Relaxed surfaces of Ta30N49 (Cm)

Miller indices refer to the conventional cell with roughly a = 10.2 Å, b = 19.4 Å, c = 10.3 Å, beta = 90.1°. A slab's termination, or an adsorbate's site, needn't be the most stable one. Unless it was free, the lattice is the bulk crystal's, which may come from another functional.

A (010) slab (49 N and 30 Ta atoms), relaxed in r2SCAN with the first 16 atoms held:
79
Lattice="10.2372 0 0 0.0145 10.3057 0 0 0 22.7036" pbc="T T F"
Ta 8.865 0.63 11.321
N 3.157 0.745 11.319
N 0.475 1.228 11.304
Ta 2.022 2.575 11.324
N 7.816 2.56 11.306
N 0.492 3.935 11.33
N 3.154 4.391 11.335
Ta 8.879 4.537 11.309
Ta 1.381 5.778 11.329
N 7.089 5.938 11.299
N 9.76 6.383 11.308
N 2.452 7.742 11.326
Ta 8.227 7.728 11.309
N 9.755 9.087 11.28
N 7.051 9.549 11.326
Ta 1.369 9.683 11.282
N 9.675 9.231 6.943
N 0.467 4.046 7.098
N 2.884 0.832 7.295
N 7.375 5.985 7.301
N 8.002 2.604 7.427
N 3.063 4.351 7.474
N 2.239 7.737 7.453
Ta 1.403 9.758 7.523
Ta 8.85 0.751 7.571
Ta 1.969 2.616 7.609
Ta 8.812 4.53 7.557
Ta 1.548 5.805 7.576
Ta 8.5 7.639 7.623
N 0.404 1.264 7.867
N 9.901 6.423 7.893
N 4.622 9.111 9.234
Ta 3.73 0.623 9.33
N 5.588 1.243 9.268
Ta 7.14 2.575 9.334
N 5.668 3.978 9.302
Ta 3.795 4.545 9.336
Ta 6.533 5.824 9.319
N 4.666 6.398 9.304
Ta 3.108 7.755 9.318
N 8.256 0.706 9.388
N 2.662 2.576 9.407
N 8.327 4.414 9.387
N 2.01 5.879 9.415
N 7.592 7.788 9.355
N 1.912 9.571 9.356
Ta 6.503 9.706 9.451
N 2.629 2.568 13.237
N 8.28 4.436 13.229
N 7.624 7.738 13.234
N 1.937 9.591 13.234
N 8.331 0.714 13.262
Ta 7.14 2.56 13.329
N 5.606 3.919 13.343
Ta 3.747 4.516 13.349
N 1.897 5.885 13.26
Ta 3.094 7.724 13.339
Ta 3.74 0.613 13.371
N 5.632 1.192 13.371
Ta 6.486 5.778 13.353
N 4.595 6.344 13.356
N 4.636 9.068 13.377
Ta 6.493 9.667 13.391
Ta 1.956 2.578 15.05
N 0.404 3.891 14.989
Ta 8.828 0.584 15.102
Ta 8.778 4.494 15.072
Ta 1.4 5.733 15.097
Ta 8.278 7.725 15.056
N 9.827 9.042 15.054
Ta 1.455 9.65 15.077
N 3.032 0.805 15.196
N 7.97 2.58 15.174
N 7.188 5.962 15.18
N 2.259 7.732 15.176
N 2.975 4.322 15.276
N 7.245 9.469 15.282
N 0.435 1.161 15.507
N 9.785 6.297 15.531

A (010) slab with H added as an adsorbate (1 H, 49 N and 30 Ta atoms), relaxed in r2SCAN with the first 48 atoms held:
80
Lattice="10.2372 0 0 0.0145 10.3057 0 0 0 22.7036" pbc="T T F"
N 0.435 1.161 5.947
N 9.785 6.297 5.923
N 2.975 4.322 6.178
N 7.245 9.469 6.172
N 3.032 0.805 6.257
N 7.97 2.58 6.28
N 7.188 5.962 6.273
N 2.259 7.732 6.277
Ta 8.828 0.584 6.352
Ta 1.956 2.578 6.404
Ta 8.778 4.494 6.381
Ta 1.4 5.733 6.356
Ta 8.278 7.725 6.398
N 9.827 9.042 6.399
Ta 1.455 9.65 6.376
N 0.404 3.891 6.465
Ta 3.74 0.613 8.083
N 5.632 1.192 8.083
Ta 7.14 2.56 8.124
N 5.606 3.919 8.11
Ta 3.747 4.516 8.105
Ta 6.486 5.778 8.1
N 4.595 6.344 8.097
Ta 3.094 7.724 8.115
N 4.636 9.068 8.077
Ta 6.493 9.667 8.062
N 8.331 0.714 8.191
N 2.629 2.568 8.217
N 8.28 4.436 8.225
N 1.897 5.885 8.193
N 7.624 7.738 8.22
N 1.937 9.591 8.22
Ta 8.865 0.63 10.132
N 3.157 0.745 10.134
N 0.475 1.228 10.15
Ta 2.022 2.575 10.13
N 7.816 2.56 10.148
N 0.492 3.935 10.124
N 3.154 4.391 10.118
Ta 8.879 4.537 10.145
Ta 1.381 5.778 10.124
N 9.76 6.383 10.145
N 2.452 7.742 10.127
Ta 8.227 7.728 10.144
N 7.051 9.549 10.127
N 7.089 5.938 10.155
N 9.755 9.087 10.174
Ta 1.369 9.683 10.171
N 1.991 5.865 12.049
Ta 6.444 9.724 11.995
Ta 3.697 0.631 12.118
N 8.256 0.68 12.081
N 2.651 2.583 12.059
Ta 7.137 2.572 12.118
N 5.661 3.978 12.147
N 8.33 4.401 12.061
Ta 3.783 4.548 12.114
Ta 6.513 5.816 12.142
Ta 3.078 7.748 12.122
N 7.604 7.807 12.099
N 1.898 9.591 12.101
N 5.57 1.246 12.169
N 4.653 6.402 12.155
N 4.599 9.106 12.187
N 9.899 6.404 13.605
N 0.404 1.33 13.691
Ta 8.505 7.595 13.82
H 7.05 9.597 13.841
Ta 8.895 0.77 13.885
Ta 1.992 2.616 13.871
Ta 8.806 4.503 13.893
Ta 1.569 5.782 13.901
Ta 1.441 9.691 13.939
N 7.978 2.614 14.026
N 3.08 4.363 13.999
N 2.201 7.758 14.05
N 2.887 0.808 14.143
N 7.349 5.955 14.125
N 0.477 4.048 14.357
N 9.636 9.235 14.437

A (010) slab with H added as an adsorbate (1 H, 49 N and 30 Ta atoms), relaxed in r2SCAN with the first 47 atoms held:
80
Lattice="10.2372 0 0 0.0145 10.3057 0 0 0 22.7036" pbc="T T F"
N 9.675 9.231 5.693
N 0.467 4.046 5.848
N 2.884 0.832 6.045
N 7.375 5.985 6.051
N 8.002 2.604 6.177
N 3.063 4.351 6.224
N 2.239 7.737 6.203
Ta 8.85 0.751 6.321
Ta 8.812 4.53 6.307
Ta 1.548 5.805 6.326
Ta 1.403 9.758 6.273
Ta 1.969 2.616 6.359
Ta 8.5 7.639 6.373
N 0.404 1.264 6.617
N 9.901 6.423 6.643
N 5.588 1.243 8.018
N 4.622 9.111 7.984
Ta 3.73 0.623 8.08
N 8.256 0.706 8.138
Ta 7.14 2.575 8.084
N 5.668 3.978 8.052
N 8.327 4.414 8.137
Ta 3.795 4.545 8.086
Ta 6.533 5.824 8.069
N 4.666 6.398 8.054
Ta 3.108 7.755 8.068
N 7.592 7.788 8.105
N 1.912 9.571 8.106
N 2.662 2.576 8.157
N 2.01 5.879 8.165
Ta 6.503 9.706 8.201
N 7.089 5.938 10.049
N 9.755 9.087 10.03
Ta 1.369 9.683 10.032
Ta 8.865 0.63 10.071
N 3.157 0.745 10.069
N 0.475 1.228 10.054
Ta 2.022 2.575 10.074
N 7.816 2.56 10.056
N 0.492 3.935 10.08
N 3.154 4.391 10.085
Ta 8.879 4.537 10.059
Ta 1.381 5.778 10.079
N 9.76 6.383 10.058
N 2.452 7.742 10.076
Ta 8.227 7.728 10.059
N 7.051 9.549 10.076
N 8.281 0.707 12.001
N 2.604 2.601 12.004
N 8.326 4.438 12.001
Ta 3.821 4.558 12.027
N 1.948 5.86 12.008
N 7.611 7.743 11.994
N 1.892 9.583 11.997
Ta 3.727 0.637 12.091
N 5.589 1.246 12.107
Ta 7.167 2.58 12.056
N 5.655 3.961 12.077
Ta 6.544 5.823 12.079
N 4.648 6.386 12.086
Ta 3.089 7.747 12.073
N 4.595 9.116 12.122
Ta 6.473 9.704 12.127
Ta 8.757 0.644 13.848
N 0.385 1.281 13.768
Ta 1.913 2.511 13.793
Ta 8.8 4.532 13.844
Ta 1.379 5.863 13.827
N 9.82 6.466 13.773
Ta 8.252 7.751 13.817
Ta 1.422 9.696 13.836
N 7.991 2.605 13.945
N 2.261 7.761 13.939
N 2.962 0.815 14.036
N 3.145 4.349 14.009
N 7.269 5.974 14.032
N 7.176 9.514 13.965
N 0.48 4.042 14.245
N 9.782 9.174 14.274
H 3.919 4.487 14.659

A (010) slab with H added as an adsorbate (1 H, 49 N and 30 Ta atoms), relaxed in r2SCAN with the first 48 atoms held:
80
Lattice="10.2372 0 0 0.0145 10.3057 0 0 0 22.7036" pbc="T T F"
N 0.435 1.161 5.947
N 9.785 6.297 5.923
N 2.975 4.322 6.178
N 7.245 9.469 6.172
N 3.032 0.805 6.257
N 7.97 2.58 6.28
N 7.188 5.962 6.273
N 2.259 7.732 6.277
Ta 8.828 0.584 6.352
Ta 1.956 2.578 6.404
Ta 8.778 4.494 6.381
Ta 1.4 5.733 6.356
Ta 8.278 7.725 6.398
N 9.827 9.042 6.399
Ta 1.455 9.65 6.376
N 0.404 3.891 6.465
Ta 3.74 0.613 8.083
N 5.632 1.192 8.083
Ta 7.14 2.56 8.124
N 5.606 3.919 8.11
Ta 3.747 4.516 8.105
Ta 6.486 5.778 8.1
N 4.595 6.344 8.097
Ta 3.094 7.724 8.115
N 4.636 9.068 8.077
Ta 6.493 9.667 8.062
N 8.331 0.714 8.191
N 2.629 2.568 8.217
N 8.28 4.436 8.225
N 1.897 5.885 8.193
N 7.624 7.738 8.22
N 1.937 9.591 8.22
Ta 8.865 0.63 10.132
N 3.157 0.745 10.134
N 0.475 1.228 10.15
Ta 2.022 2.575 10.13
N 7.816 2.56 10.148
N 0.492 3.935 10.124
N 3.154 4.391 10.118
Ta 8.879 4.537 10.145
Ta 1.381 5.778 10.124
N 9.76 6.383 10.145
N 2.452 7.742 10.127
Ta 8.227 7.728 10.144
N 7.051 9.549 10.127
N 7.089 5.938 10.155
N 9.755 9.087 10.174
Ta 1.369 9.683 10.171
Ta 3.711 0.706 12.121
N 8.306 0.702 12.108
N 2.739 2.618 12.079
Ta 7.153 2.562 12.094
N 5.608 3.918 12.085
N 8.343 4.422 12.08
Ta 3.743 4.499 12.059
Ta 6.448 5.747 12.052
N 1.902 5.91 12.06
N 4.624 6.373 12.056
N 7.593 7.684 12.077
Ta 3.132 7.751 12.068
N 4.63 9.104 12.148
N 1.932 9.587 12.094
Ta 6.495 9.663 12.087
N 5.631 1.201 12.178
Ta 8.725 4.45 13.92
Ta 1.47 5.919 13.887
Ta 8.107 7.491 13.913
Ta 8.496 0.647 14.015
N 2.93 0.843 14.043
N 3.066 4.529 14.046
Ta 1.733 9.676 13.998
N 7.933 2.616 14.092
Ta 2.074 2.918 14.112
N 7.123 5.855 14.068
N 9.772 6.501 14.096
N 2.336 7.714 14.06
N 7.327 9.399 14.139
N 0.435 3.924 14.156
N 10.231 0.041 14.465
H 2.36 2.618 15.85

A (010) slab with N added as an adsorbate (50 N and 30 Ta atoms), relaxed in r2SCAN with the first 48 atoms held:
80
Lattice="10.2372 0 0 0.0145 10.3057 0 0 0 22.7036" pbc="T T F"
N 0.435 1.161 5.947
N 9.785 6.297 5.923
N 2.975 4.322 6.178
N 7.245 9.469 6.172
N 3.032 0.805 6.257
N 7.97 2.58 6.28
N 7.188 5.962 6.273
N 2.259 7.732 6.277
Ta 8.828 0.584 6.352
Ta 1.956 2.578 6.404
Ta 8.778 4.494 6.381
Ta 1.4 5.733 6.356
Ta 8.278 7.725 6.398
N 9.827 9.042 6.399
Ta 1.455 9.65 6.376
N 0.404 3.891 6.465
Ta 3.74 0.613 8.083
N 5.632 1.192 8.083
Ta 7.14 2.56 8.124
N 5.606 3.919 8.11
Ta 3.747 4.516 8.105
Ta 6.486 5.778 8.1
N 4.595 6.344 8.097
Ta 3.094 7.724 8.115
N 4.636 9.068 8.077
Ta 6.493 9.667 8.062
N 8.331 0.714 8.191
N 2.629 2.568 8.217
N 8.28 4.436 8.225
N 1.897 5.885 8.193
N 7.624 7.738 8.22
N 1.937 9.591 8.22
Ta 8.865 0.63 10.132
N 3.157 0.745 10.134
N 0.475 1.228 10.15
Ta 2.022 2.575 10.13
N 7.816 2.56 10.148
N 0.492 3.935 10.124
N 3.154 4.391 10.118
Ta 8.879 4.537 10.145
Ta 1.381 5.778 10.124
N 9.76 6.383 10.145
N 2.452 7.742 10.127
Ta 8.227 7.728 10.144
N 7.051 9.549 10.127
N 7.089 5.938 10.155
N 9.755 9.087 10.174
Ta 1.369 9.683 10.171
N 2.637 2.581 12.044
N 1.974 5.884 12.044
Ta 3.74 0.649 12.139
N 8.275 0.725 12.055
N 8.348 4.423 12.076
Ta 3.114 7.747 12.149
N 7.615 7.739 12.06
N 1.909 9.576 12.087
Ta 6.49 9.7 12.148
N 5.593 1.251 12.152
Ta 7.141 2.595 12.154
N 5.654 3.976 12.169
Ta 3.764 4.545 12.156
Ta 6.51 5.806 12.153
N 4.651 6.398 12.159
N 4.603 9.126 12.175
N 9.848 6.425 13.742
N 0.404 1.274 13.752
Ta 8.766 0.667 13.897
Ta 1.958 2.582 13.857
Ta 8.856 4.606 13.913
Ta 1.475 5.824 13.889
Ta 8.293 7.746 13.869
Ta 1.407 9.76 13.922
N 7.974 2.575 13.986
N 3.047 4.349 13.979
N 2.279 7.722 13.984
N 7.217 9.511 13.99
N 2.965 0.849 14.103
N 7.289 6.001 14.108
N 0.455 4.029 14.389
N 9.807 9.178 14.386
